Relaxed structures from a DFT study of Al on Si's site at the coherent twin boundary on (111) in Si (Fd-3m)

They can include metastable forms, forms that only their symmetry keeps from distorting, and reference structures, such as a clean host or a free molecule. Many lattices were held, and may come from another functional. Learned potentials proposed many of the starting structures, and made any amorphous part.

A periodic cell with the fault and a point defect at one site (1 Al and 287 Si atoms), relaxed in r2SCAN:
288
Lattice="11.54 -6.6626 0 0 13.3252 0 0 0 37.7229" pbc="T T T"
Si 5.763 -3.328 2.328
Si 9.617 -3.333 2.335
Si 0 0 2.34
Si 3.846 0 2.335
Si 7.693 -0.001 2.338
Si 1.923 3.33 2.335
Si 5.776 3.335 2.328
Si 9.617 3.332 2.335
Si -0.001 6.655 2.328
Si 3.846 6.662 2.338
Si 7.693 6.662 2.335
Si 1.922 9.994 2.335
Si 7.685 -4.438 3.108
Si 1.923 -1.111 3.127
Si 5.768 -1.11 3.122
Si 9.616 -1.113 3.122
Si -0.001 2.221 3.128
Si 3.854 2.225 3.108
Si 7.694 2.221 3.122
Si 1.923 5.55 3.122
Si 5.771 5.553 3.122
Si 9.616 5.552 3.127
Si -0.001 8.874 3.108
Si 3.845 8.884 3.122
Si 7.685 -4.437 5.456
Si 1.918 -1.108 5.482
Si 5.767 -1.11 5.478
Si 9.616 -1.113 5.478
Si 0 2.215 5.483
Si 3.854 2.225 5.456
Si 7.695 2.222 5.478
Si 1.923 5.549 5.478
Si 5.772 5.553 5.478
Si 9.621 5.555 5.482
Si 0 8.874 5.456
Si 3.844 8.885 5.478
Si 9.597 -5.541 6.257
Si 3.842 -2.219 6.267
Si 7.69 -2.222 6.262
Si 1.943 1.122 6.257
Si 5.77 1.113 6.262
Si 9.618 1.109 6.262
Si 0 4.438 6.267
Si 3.849 4.441 6.262
Si 7.697 4.443 6.267
Si 1.921 7.771 6.262
Si 5.769 7.775 6.262
Si -0.001 11.081 6.257
Si 9.568 -5.524 8.593
Si 3.838 -2.216 8.621
Si 7.683 -2.21 8.617
Si 1.971 1.138 8.593
Si 5.784 1.114 8.617
Si 9.612 1.097 8.617
Si 0 4.433 8.622
Si 7.7 4.446 8.621
Si 3.856 4.453 8.617
Si 1.928 7.76 8.617
Si 5.755 7.777 8.617
Si 0 11.049 8.593
Si 5.765 -3.328 9.406
Si 9.597 -3.325 9.4
Al 0 0 9.422
Si 3.861 0.014 9.401
Si 7.693 0 9.408
Si 1.942 3.337 9.401
Si 5.774 3.335 9.406
Si 9.621 3.312 9.4
Si 0 6.657 9.406
Si 3.846 6.663 9.408
Si 7.678 6.676 9.4
Si 1.919 9.975 9.401
Si 5.769 -3.331 11.778
Si 9.616 -3.34 11.775
Si 0 0.001 11.848
Si 3.839 0.006 11.776
Si 7.693 0 11.78
Si 1.924 3.323 11.776
Si 5.771 3.332 11.779
Si 9.625 3.336 11.775
Si 0 6.662 11.779
Si 3.846 6.663 11.78
Si 7.701 6.669 11.775
Si 1.914 9.999 11.776
Si 9.619 -5.553 12.6
Si 3.843 -2.219 12.565
Si 7.696 -2.223 12.57
Si 1.922 1.11 12.6
Si 5.766 1.11 12.57
Si 9.617 1.115 12.569
Si 0 4.439 12.565
Si 3.844 4.44 12.57
Si 7.697 4.445 12.564
Si 1.922 7.777 12.57
Si 5.773 7.772 12.57
Si 0 11.107 12.6
Si 9.603 -5.544 14.942
Si 3.844 -2.219 14.919
Si 7.692 -2.221 14.924
Si 1.936 1.119 14.942
Si 5.77 1.113 14.924
Si 9.618 1.11 14.924
Si 0 4.44 14.919
Si 3.848 4.442 14.924
Si 7.696 4.444 14.919
Si 1.922 7.772 14.924
Si 5.77 7.775 14.924
Si 0 11.09 14.942
Si 7.685 -4.436 15.725
Si 1.923 -1.109 15.712
Si 5.769 -1.109 15.707
Si 9.617 -1.111 15.707
Si 0 2.221 15.713
Si 3.855 2.226 15.724
Si 7.695 2.223 15.707
Si 1.923 5.551 15.707
Si 5.771 5.553 15.707
Si 9.617 5.553 15.713
Si 0 8.875 15.725
Si 3.846 8.885 15.707
Si 7.688 -4.438 18.075
Si 1.924 -1.11 18.066
Si 5.769 -1.109 18.063
Si 9.617 -1.111 18.063
Si 0 2.223 18.066
Si 3.852 2.225 18.075
Si 7.694 2.222 18.063
Si 1.923 5.552 18.063
Si 5.771 5.553 18.063
Si 9.616 5.552 18.066
Si 0 8.878 18.075
Si 3.846 8.885 18.063
Si 0 0.001 18.849
Si 7.693 0.001 18.847
Si 3.847 6.663 18.847
Si 5.766 -3.328 18.855
Si 9.616 -3.33 18.852
Si 3.847 0.001 18.851
Si 1.924 3.332 18.851
Si 5.774 3.334 18.855
Si 9.617 3.331 18.852
Si 0 6.658 18.855
Si 7.693 6.664 18.852
Si 1.923 9.994 18.851
Si 5.768 -3.329 21.208
Si 9.617 -3.33 21.205
Si 0 0 21.203
Si 3.847 0 21.205
Si 7.693 0 21.202
Si 1.924 3.332 21.205
Si 5.773 3.333 21.208
Si 9.616 3.331 21.206
Si 0 6.66 21.208
Si 3.847 6.663 21.202
Si 7.693 6.663 21.206
Si 1.924 9.994 21.205
Si 9.617 -5.552 21.989
Si 3.845 -2.22 21.992
Si 7.693 -2.22 21.989
Si 1.923 1.111 21.989
Si 5.771 1.111 21.989
Si 9.616 1.11 21.989
Si 0 4.441 21.992
Si 3.847 4.443 21.989
Si 7.695 4.443 21.992
Si 1.924 7.773 21.989
Si 5.769 7.774 21.989
Si 0 11.105 21.989
Si 9.617 -5.552 24.343
Si 3.846 -2.22 24.345
Si 7.693 -2.22 24.343
Si 1.923 1.111 24.343
Si 5.77 1.111 24.343
Si 9.616 1.11 24.343
Si 0 4.441 24.345
Si 3.847 4.442 24.343
Si 7.694 4.442 24.346
Si 1.923 7.773 24.343
Si 5.77 7.773 24.343
Si 0 11.105 24.343
Si 7.693 -4.441 25.127
Si 1.923 -1.11 25.128
Si 5.77 -1.11 25.128
Si 9.616 -1.111 25.128
Si 0 2.22 25.128
Si 3.847 2.221 25.127
Si 7.694 2.221 25.128
Si 1.924 5.552 25.128
Si 5.77 5.553 25.128
Si 9.617 5.553 25.128
Si 0 8.884 25.127
Si 3.846 8.884 25.128
Si 7.693 -4.441 27.479
Si 1.923 -1.11 27.48
Si 5.77 -1.11 27.48
Si 9.617 -1.11 27.48
Si 0 2.221 27.479
Si 3.847 2.221 27.479
Si 7.693 2.221 27.48
Si 1.923 5.552 27.48
Si 5.77 5.552 27.48
Si 9.617 5.552 27.48
Si 0 8.883 27.479
Si 3.847 8.884 27.48
Si 5.77 -3.331 28.268
Si 9.617 -3.331 28.267
Si 0 0 28.267
Si 3.847 0 28.267
Si 7.693 0 28.268
Si 1.923 3.331 28.267
Si 5.77 3.331 28.268
Si 9.617 3.331 28.268
Si 0 6.663 28.268
Si 3.847 6.663 28.268
Si 7.693 6.663 28.268
Si 1.923 9.994 28.267
Si 5.77 -3.331 30.641
Si 9.616 -3.331 30.64
Si 0 0 30.639
Si 3.847 0 30.64
Si 7.693 0 30.64
Si 1.924 3.331 30.64
Si 5.77 3.331 30.641
Si 9.617 3.331 30.64
Si 0 6.663 30.641
Si 3.847 6.663 30.64
Si 7.693 6.663 30.64
Si 1.923 9.994 30.64
Si 7.693 -4.442 31.429
Si 1.923 -1.11 31.427
Si 5.77 -1.11 31.428
Si 9.616 -1.111 31.428
Si 0 2.22 31.427
Si 3.847 2.221 31.429
Si 7.693 2.221 31.429
Si 1.924 5.552 31.428
Si 5.77 5.552 31.429
Si 9.617 5.552 31.427
Si 0 8.883 31.429
Si 3.846 8.883 31.428
Si 7.693 -4.442 33.781
Si 1.922 -1.11 33.779
Si 5.77 -1.11 33.78
Si 9.616 -1.111 33.78
Si 0 2.22 33.779
Si 3.846 2.221 33.782
Si 7.693 2.22 33.78
Si 1.923 5.552 33.78
Si 5.77 5.552 33.78
Si 9.617 5.552 33.779
Si 0 8.883 33.781
Si 3.846 8.883 33.78
Si 9.617 -5.553 34.565
Si 3.845 -2.22 34.562
Si 7.693 -2.221 34.565
Si 1.923 1.11 34.565
Si 5.77 1.11 34.565
Si 9.616 1.11 34.565
Si 0 4.44 34.562
Si 3.846 4.442 34.565
Si 7.694 4.442 34.562
Si 1.923 7.773 34.565
Si 5.77 7.773 34.565
Si 0 11.105 34.565
Si 9.617 -5.553 36.92
Si 3.844 -2.22 36.915
Si 7.693 -2.221 36.919
Si 1.923 1.11 36.92
Si 5.77 1.11 36.92
Si 9.616 1.11 36.919
Si 0 4.439 36.915
Si 3.846 4.442 36.92
Si 7.695 4.442 36.915
Si 1.923 7.773 36.919
Si 5.769 7.773 36.919
Si 0 11.105 36.92
Si 5.766 -3.33 37.699
Si 9.617 -3.332 37.704
Si 0 0 37.708
Si 3.846 -0.001 37.704
Si 7.693 -0.001 37.706
Si 1.922 3.331 37.704
Si 5.773 3.333 37.699
Si 9.616 3.332 37.703
Si 0 6.658 37.699
Si 3.846 6.662 37.706
Si 7.693 6.662 37.703
Si 1.923 9.994 37.704

A periodic cell with the fault and a point defect at one site (1 Al and 287 Si atoms), relaxed in r2SCAN:
288
Lattice="11.54 -6.6626 0 0 13.3252 0 0 0 37.7229" pbc="T T T"
Si 5.77 -3.331 2.339
Si 9.609 -3.327 2.322
Si 0 0 2.336
Si 3.847 0 2.336
Si 7.694 0 2.338
Si 1.923 3.331 2.336
Si 5.777 3.335 2.322
Si 9.617 3.332 2.338
Si 0 6.663 2.338
Si 3.846 6.662 2.338
Si 7.693 6.662 2.338
Si 1.923 9.986 2.322
Si 7.694 -4.441 3.122
Si 11.527 -4.434 3.107
Si 5.77 -1.11 3.125
Si 9.617 -1.112 3.122
Si 3.86 2.228 3.107
Si 7.692 2.221 3.122
Si 1.923 5.552 3.125
Si 5.77 5.551 3.122
Si 9.617 5.553 3.125
Si 0.001 8.884 3.122
Si 3.845 8.884 3.122
Si 1.924 12.2 3.107
Si 7.698 -4.444 5.479
Si 1.923 -1.107 5.452
Si 5.769 -1.11 5.482
Si 9.621 -1.114 5.479
Si 0.003 2.219 5.452
Si 3.844 2.22 5.452
Si 7.689 2.218 5.479
Si 5.766 5.549 5.479
Si 1.923 5.551 5.481
Si 9.618 5.553 5.482
Si 0.001 8.889 5.479
Si 3.846 8.889 5.479
Si 1.924 1.111 6.205
Si 9.625 -5.55 6.268
Si 3.841 -2.215 6.268
Si 7.695 -2.222 6.265
Si 5.762 1.112 6.268
Si 9.617 1.11 6.259
Si 0.003 4.434 6.269
Si 3.844 4.435 6.268
Si 7.692 4.441 6.265
Si 1.923 7.775 6.265
Si 5.77 7.773 6.26
Si 0.005 11.11 6.268
Si 3.865 -2.227 8.624
Si 7.699 -2.224 8.619
Al 1.924 1.11 8.615
Si 5.784 1.098 8.625
Si 9.617 1.111 8.612
Si 7.688 4.439 8.619
Si 11.523 4.436 8.625
Si 0.004 4.461 8.625
Si 3.843 4.46 8.625
Si 1.924 7.779 8.619
Si 5.77 7.773 8.612
Si 9.603 7.761 8.625
Si 9.625 -3.336 9.407
Si 3.899 -0.031 9.436
Si 7.709 -0.002 9.405
Si 11.534 0.015 9.406
Si 5.762 3.327 9.407
Si 9.607 3.319 9.405
Si 1.924 3.392 9.436
Si 11.488 6.632 9.436
Si 3.853 6.677 9.405
Si 7.678 6.661 9.405
Si 1.924 10.003 9.408
Si 5.78 9.982 9.406
Si 5.77 -3.332 11.778
Si 9.62 -3.332 11.781
Si 3.863 -0.009 11.789
Si 7.694 0 11.778
Si 1.924 3.35 11.79
Si 5.768 3.33 11.781
Si 9.617 3.33 11.778
Si -0.001 6.664 11.778
Si 3.848 6.664 11.778
Si 7.693 6.663 11.778
Si 11.525 6.654 11.79
Si 1.923 9.997 11.781
Si 7.695 -2.222 12.57
Si 11.538 -2.217 12.582
Si 1.924 1.111 12.559
Si 5.774 1.11 12.582
Si 9.617 1.111 12.572
Si 3.849 4.445 12.582
Si 7.692 4.441 12.57
Si 11.538 4.439 12.582
Si 1.924 7.775 12.57
Si 5.77 7.773 12.573
Si 9.613 7.773 12.582
Si 3.849 11.101 12.582
Si 9.613 -5.549 14.931
Si 7.692 -2.22 14.924
Si 11.536 -2.218 14.931
Si 1.924 1.111 14.912
Si 5.774 1.114 14.931
Si 9.617 1.111 14.925
Si 3.852 4.444 14.931
Si 7.695 4.443 14.924
Si 1.924 7.772 14.924
Si 5.77 7.774 14.926
Si 0 11.1 14.931
Si 3.846 11.1 14.93
Si 7.691 -4.439 15.715
Si 1.923 -1.108 15.709
Si 5.77 -1.11 15.711
Si 9.614 -1.109 15.715
Si 0.002 2.221 15.709
Si 3.845 2.221 15.709
Si 7.696 2.223 15.715
Si 1.924 5.552 15.711
Si 5.774 5.554 15.715
Si 9.617 5.553 15.711
Si 0.001 8.88 15.715
Si 3.847 8.881 15.715
Si 7.692 -4.44 18.068
Si 1.923 -1.11 18.063
Si 5.77 -1.11 18.065
Si 9.615 -1.109 18.068
Si 0 2.221 18.063
Si 3.846 2.221 18.063
Si 7.695 2.223 18.068
Si 1.923 5.553 18.065
Si 5.772 5.553 18.068
Si 9.617 5.553 18.065
Si 0 8.882 18.068
Si 3.847 8.882 18.068
Si 9.617 -3.331 18.85
Si 0 0.001 18.849
Si 3.846 0.001 18.849
Si 1.923 3.331 18.849
Si 5.77 3.332 18.85
Si 1.923 9.995 18.85
Si 5.769 -3.33 18.852
Si 7.692 0.001 18.852
Si 9.618 3.332 18.852
Si 0 6.662 18.852
Si 3.847 6.662 18.852
Si 7.695 6.664 18.852
Si 5.769 -3.331 21.206
Si 9.617 -3.331 21.204
Si 0 0 21.203
Si 3.846 0 21.204
Si 7.693 0.001 21.205
Si 1.923 3.331 21.203
Si 5.77 3.331 21.204
Si 9.617 3.332 21.206
Si 0 6.662 21.206
Si 3.847 6.662 21.206
Si 7.694 6.663 21.206
Si 1.923 9.995 21.204
Si 9.617 -5.552 21.989
Si 3.846 -2.22 21.989
Si 7.693 -2.221 21.989
Si 1.923 1.111 21.988
Si 5.769 1.111 21.989
Si 9.616 1.111 21.989
Si 0 4.442 21.989
Si 3.846 4.441 21.989
Si 7.693 4.442 21.989
Si 1.923 7.774 21.989
Si 5.77 7.773 21.99
Si 0 11.105 21.989
Si 9.617 -5.552 24.343
Si 3.846 -2.221 24.343
Si 7.693 -2.221 24.343
Si 1.923 1.11 24.342
Si 5.769 1.111 24.343
Si 9.616 1.111 24.343
Si 0 4.442 24.343
Si 3.846 4.442 24.343
Si 7.693 4.442 24.343
Si 1.923 7.773 24.343
Si 5.77 7.773 24.343
Si 0 11.105 24.343
Si 7.693 -4.442 25.127
Si 1.923 -1.11 25.127
Si 5.77 -1.11 25.127
Si 9.616 -1.11 25.127
Si 0 2.221 25.127
Si 3.846 2.221 25.127
Si 7.693 2.221 25.127
Si 1.923 5.552 25.127
Si 5.77 5.552 25.127
Si 9.616 5.552 25.127
Si 0 8.884 25.127
Si 3.846 8.884 25.127
Si 7.693 -4.442 27.479
Si 1.923 -1.111 27.479
Si 5.769 -1.11 27.479
Si 9.616 -1.111 27.479
Si -0.001 2.221 27.478
Si 3.846 2.221 27.479
Si 7.693 2.221 27.479
Si 1.923 5.552 27.479
Si 5.77 5.552 27.479
Si 9.616 5.552 27.479
Si 0 8.883 27.479
Si 3.846 8.884 27.479
Si 5.77 -3.331 28.267
Si 9.616 -3.331 28.267
Si 0 0 28.267
Si 3.846 0 28.266
Si 7.693 0 28.267
Si 1.923 3.331 28.266
Si 5.77 3.331 28.268
Si 9.616 3.331 28.267
Si 0 6.663 28.267
Si 3.846 6.663 28.267
Si 7.693 6.663 28.267
Si 1.923 9.994 28.267
Si 5.769 -3.332 30.64
Si 9.616 -3.332 30.64
Si 0 0 30.639
Si 3.846 0 30.639
Si 7.693 0 30.639
Si 1.923 3.33 30.638
Si 5.77 3.331 30.64
Si 9.616 3.331 30.639
Si -0.001 6.662 30.639
Si 3.846 6.662 30.639
Si 7.693 6.663 30.639
Si 1.923 9.994 30.64
Si 7.693 -4.442 31.428
Si 1.923 -1.11 31.428
Si 5.769 -1.11 31.426
Si 9.616 -1.111 31.428
Si 0 2.221 31.428
Si 3.846 2.221 31.428
Si 7.693 2.221 31.428
Si 1.923 5.551 31.426
Si 5.77 5.552 31.428
Si 9.617 5.552 31.426
Si -0.001 8.883 31.428
Si 3.846 8.883 31.428
Si 7.693 -4.442 33.78
Si 1.923 -1.111 33.781
Si 5.769 -1.11 33.777
Si 9.616 -1.11 33.78
Si 0 2.221 33.78
Si 3.846 2.22 33.781
Si 7.693 2.221 33.78
Si 1.923 5.551 33.777
Si 5.77 5.552 33.78
Si 9.617 5.553 33.777
Si 0 8.883 33.78
Si 3.846 8.883 33.78
Si 9.616 -5.553 34.564
Si 3.847 -2.221 34.564
Si 7.691 -2.22 34.561
Si 1.923 1.11 34.566
Si 5.77 1.11 34.564
Si 9.616 1.11 34.566
Si 0 4.442 34.564
Si 3.846 4.442 34.564
Si 7.695 4.443 34.561
Si 1.923 7.77 34.561
Si 5.77 7.773 34.566
Si -0.001 11.104 34.564
Si 9.616 -5.553 36.918
Si 3.847 -2.222 36.918
Si 7.69 -2.219 36.914
Si 1.923 1.11 36.921
Si 5.771 1.11 36.918
Si 9.617 1.11 36.92
Si 0 4.442 36.918
Si 3.847 4.442 36.918
Si 7.697 4.444 36.914
Si 1.923 7.769 36.914
Si 5.77 7.773 36.921
Si -0.001 11.104 36.918
Si 11.539 -6.663 37.705
Si 5.77 -3.331 37.706
Si 9.612 -3.329 37.694
Si 3.847 -0.001 37.705
Si 7.693 0 37.705
Si 1.923 3.332 37.705
Si 5.774 3.334 37.694
Si 9.617 3.331 37.706
Si 0 6.662 37.705
Si 3.846 6.662 37.705
Si 7.693 6.662 37.706
Si 1.923 9.988 37.694

A periodic cell with the fault and a point defect at one site (1 Al and 287 Si atoms), relaxed in r2SCAN:
288
Lattice="11.54 -6.6626 0 0 13.3252 0 0 0 37.7229" pbc="T T T"
Si 5.769 -3.331 2.339
Si 9.609 -3.327 2.316
Si 0.005 0.002 2.343
Si 3.843 0.002 2.343
Si 7.693 0 2.339
Si 1.924 3.326 2.343
Si 5.779 3.336 2.316
Si 9.618 3.332 2.339
Si 0 6.661 2.339
Si 3.847 6.661 2.338
Si 7.695 6.663 2.339
Si 1.923 9.984 2.316
Si 7.694 -4.44 3.123
Si 11.52 -4.431 3.116
Si 5.768 -1.109 3.127
Si 9.615 -1.112 3.123
Si 3.868 2.232 3.116
Si 7.694 2.223 3.124
Si 1.924 5.549 3.127
Si 5.772 5.551 3.123
Si 9.619 5.554 3.127
Si 0.002 8.882 3.123
Si 3.845 8.882 3.123
Si 1.924 12.191 3.116
Si 11.49 -4.413 5.454
Si 5.762 -1.106 5.483
Si 9.607 -1.1 5.48
Si 7.708 2.223 5.481
Si 11.536 2.207 5.48
Si 3.896 2.25 5.454
Si 1.924 5.543 5.483
Si 5.78 5.563 5.48
Si 9.625 5.557 5.483
Si 3.852 8.869 5.48
Si 7.679 8.886 5.481
Si 1.923 12.157 5.453
Si 9.603 -5.539 6.258
Si 7.688 -2.218 6.264
Si 11.522 -2.215 6.259
Al 1.923 1.11 6.262
Si 5.784 1.124 6.258
Si 9.617 1.11 6.265
Si 3.866 4.448 6.258
Si 7.699 4.444 6.264
Si 1.924 7.766 6.264
Si 5.77 7.773 6.265
Si 0.005 11.085 6.258
Si 3.842 11.085 6.257
Si 9.624 -5.554 8.615
Si 3.844 -2.214 8.614
Si 7.693 -2.221 8.618
Si 5.763 1.109 8.615
Si 9.617 1.11 8.618
Si 0.005 4.436 8.616
Si 3.841 4.436 8.615
Si 7.694 4.442 8.618
Si 1.923 7.772 8.618
Si 5.77 7.773 8.618
Si 0.002 11.111 8.615
Si 1.923 1.11 8.671
Si 5.766 -3.329 9.407
Si 9.619 -3.333 9.407
Si 0.003 0.002 9.434
Si 3.843 0.001 9.433
Si 7.69 0.002 9.406
Si 1.923 3.327 9.434
Si 5.768 3.33 9.407
Si 9.621 3.333 9.406
Si 0 6.658 9.407
Si 3.847 6.658 9.407
Si 7.697 6.665 9.406
Si 1.923 9.996 9.407
Si 5.77 -3.332 11.78
Si 9.618 -3.332 11.781
Si 3.857 -0.006 11.798
Si 7.693 0 11.78
Si 1.924 3.342 11.798
Si 5.769 3.33 11.781
Si 9.617 3.331 11.78
Si 0 6.662 11.781
Si 3.847 6.663 11.78
Si 7.693 6.663 11.78
Si 11.53 6.657 11.798
Si 1.923 9.995 11.781
Si 7.694 -2.222 12.571
Si 11.537 -2.218 12.58
Si 1.923 1.11 12.571
Si 5.775 1.111 12.58
Si 9.617 1.11 12.571
Si 3.85 4.445 12.58
Si 7.692 4.441 12.57
Si 11.538 4.437 12.58
Si 1.923 7.774 12.57
Si 5.77 7.773 12.571
Si 9.612 7.774 12.58
Si 3.848 11.1 12.58
Si 9.614 -5.55 14.93
Si 7.692 -2.221 14.924
Si 11.537 -2.22 14.93
Si 1.923 1.11 14.922
Si 5.773 1.112 14.93
Si 9.616 1.11 14.924
Si 3.85 4.443 14.93
Si 7.694 4.442 14.924
Si 1.923 7.772 14.924
Si 5.77 7.773 14.924
Si 0 11.1 14.93
Si 3.846 11.1 14.93
Si 7.691 -4.441 15.713
Si 1.923 -1.11 15.71
Si 5.77 -1.111 15.71
Si 9.614 -1.11 15.713
Si 0 2.22 15.71
Si 3.846 2.22 15.71
Si 7.696 2.222 15.713
Si 1.923 5.552 15.71
Si 5.772 5.553 15.713
Si 9.617 5.552 15.71
Si 0 8.88 15.712
Si 3.846 8.881 15.713
Si 7.692 -4.441 18.066
Si 1.923 -1.111 18.064
Si 5.77 -1.111 18.064
Si 9.615 -1.11 18.066
Si 0 2.221 18.064
Si 3.846 2.221 18.064
Si 7.694 2.221 18.066
Si 1.923 5.552 18.064
Si 5.771 5.553 18.066
Si 9.616 5.552 18.064
Si 0 8.882 18.066
Si 3.846 8.882 18.066
Si 9.616 -3.331 18.849
Si 0 0 18.849
Si 3.846 0 18.849
Si 1.923 3.331 18.849
Si 5.77 3.331 18.85
Si 1.923 9.993 18.849
Si 5.769 -3.331 18.851
Si 7.692 0 18.851
Si 9.617 3.331 18.851
Si 0 6.661 18.851
Si 3.847 6.661 18.851
Si 7.694 6.663 18.851
Si 5.769 -3.331 21.205
Si 9.616 -3.331 21.203
Si 0 0 21.203
Si 3.846 0 21.203
Si 7.693 0 21.204
Si 1.923 3.331 21.203
Si 5.77 3.331 21.204
Si 9.617 3.331 21.204
Si 0 6.662 21.204
Si 3.846 6.662 21.204
Si 7.693 6.663 21.204
Si 1.923 9.994 21.204
Si 9.617 -5.552 21.988
Si 3.846 -2.221 21.989
Si 7.693 -2.221 21.989
Si 1.923 1.11 21.988
Si 5.769 1.11 21.989
Si 9.616 1.11 21.989
Si 0 4.441 21.988
Si 3.846 4.441 21.989
Si 7.693 4.442 21.989
Si 1.923 7.773 21.989
Si 5.77 7.773 21.989
Si 0 11.104 21.989
Si 9.616 -5.552 24.342
Si 3.846 -2.221 24.342
Si 7.693 -2.221 24.342
Si 1.923 1.11 24.342
Si 5.77 1.11 24.342
Si 9.616 1.11 24.343
Si 0 4.442 24.342
Si 3.846 4.442 24.342
Si 7.693 4.442 24.342
Si 1.923 7.773 24.342
Si 5.77 7.773 24.343
Si 0 11.104 24.342
Si 7.693 -4.442 25.127
Si 1.923 -1.11 25.126
Si 5.77 -1.111 25.127
Si 9.616 -1.111 25.127
Si 0 2.221 25.126
Si 3.846 2.221 25.126
Si 7.693 2.221 25.127
Si 1.923 5.552 25.126
Si 5.77 5.552 25.127
Si 9.616 5.552 25.126
Si 0 8.883 25.127
Si 3.846 8.883 25.127
Si 7.693 -4.442 27.479
Si 1.923 -1.111 27.478
Si 5.77 -1.111 27.478
Si 9.616 -1.111 27.478
Si 0 2.221 27.477
Si 3.847 2.221 27.477
Si 7.693 2.221 27.478
Si 1.923 5.552 27.478
Si 5.77 5.552 27.479
Si 9.616 5.552 27.478
Si 0 8.883 27.478
Si 3.846 8.883 27.479
Si 5.77 -3.332 28.267
Si 9.617 -3.332 28.267
Si 0 0 28.266
Si 3.846 0 28.266
Si 7.693 0 28.267
Si 1.923 3.331 28.265
Si 5.77 3.331 28.268
Si 9.616 3.331 28.267
Si 0 6.662 28.267
Si 3.846 6.662 28.267
Si 7.693 6.662 28.267
Si 1.923 9.994 28.267
Si 5.77 -3.332 30.639
Si 9.616 -3.331 30.64
Si 0.001 0 30.638
Si 3.846 0 30.638
Si 7.693 0 30.639
Si 1.923 3.33 30.637
Si 5.77 3.331 30.64
Si 9.617 3.331 30.639
Si 0 6.662 30.639
Si 3.847 6.662 30.639
Si 7.693 6.663 30.639
Si 1.923 9.994 30.64
Si 7.693 -4.442 31.428
Si 1.923 -1.11 31.428
Si 5.769 -1.11 31.425
Si 9.617 -1.11 31.428
Si 0 2.221 31.428
Si 3.846 2.221 31.428
Si 7.694 2.221 31.428
Si 1.923 5.551 31.425
Si 5.77 5.552 31.428
Si 9.618 5.553 31.425
Si 0 8.883 31.428
Si 3.847 8.883 31.428
Si 7.693 -4.442 33.781
Si 1.923 -1.11 33.781
Si 5.768 -1.11 33.776
Si 9.616 -1.11 33.78
Si 0 2.22 33.781
Si 3.846 2.22 33.781
Si 7.694 2.22 33.78
Si 1.923 5.549 33.776
Si 5.77 5.552 33.781
Si 9.619 5.553 33.776
Si 0 8.883 33.78
Si 3.847 8.883 33.781
Si 9.617 -5.553 34.564
Si 3.847 -2.221 34.564
Si 7.69 -2.219 34.559
Si 1.923 1.11 34.568
Si 5.77 1.11 34.564
Si 9.617 1.11 34.566
Si 0.001 4.441 34.564
Si 3.846 4.441 34.564
Si 7.697 4.443 34.559
Si 1.923 7.769 34.559
Si 5.77 7.773 34.566
Si 0 11.105 34.564
Si 9.617 -5.553 36.918
Si 3.847 -2.221 36.918
Si 7.687 -2.218 36.911
Si 1.923 1.11 36.923
Si 5.77 1.11 36.918
Si 9.617 1.11 36.921
Si 0.001 4.441 36.918
Si 3.847 4.441 36.918
Si 7.7 4.445 36.911
Si 1.923 7.766 36.911
Si 5.77 7.773 36.921
Si 0 11.104 36.918
Si 5.769 -3.331 37.706
Si 9.609 -3.327 37.691
Si 0 -0.001 37.711
Si 3.847 -0.001 37.711
Si 7.692 0 37.706
Si 1.923 3.331 37.711
Si 5.778 3.335 37.691
Si 9.618 3.332 37.706
Si 0 6.661 37.706
Si 3.847 6.661 37.706
Si 7.695 6.663 37.706
Si 1.923 9.984 37.691
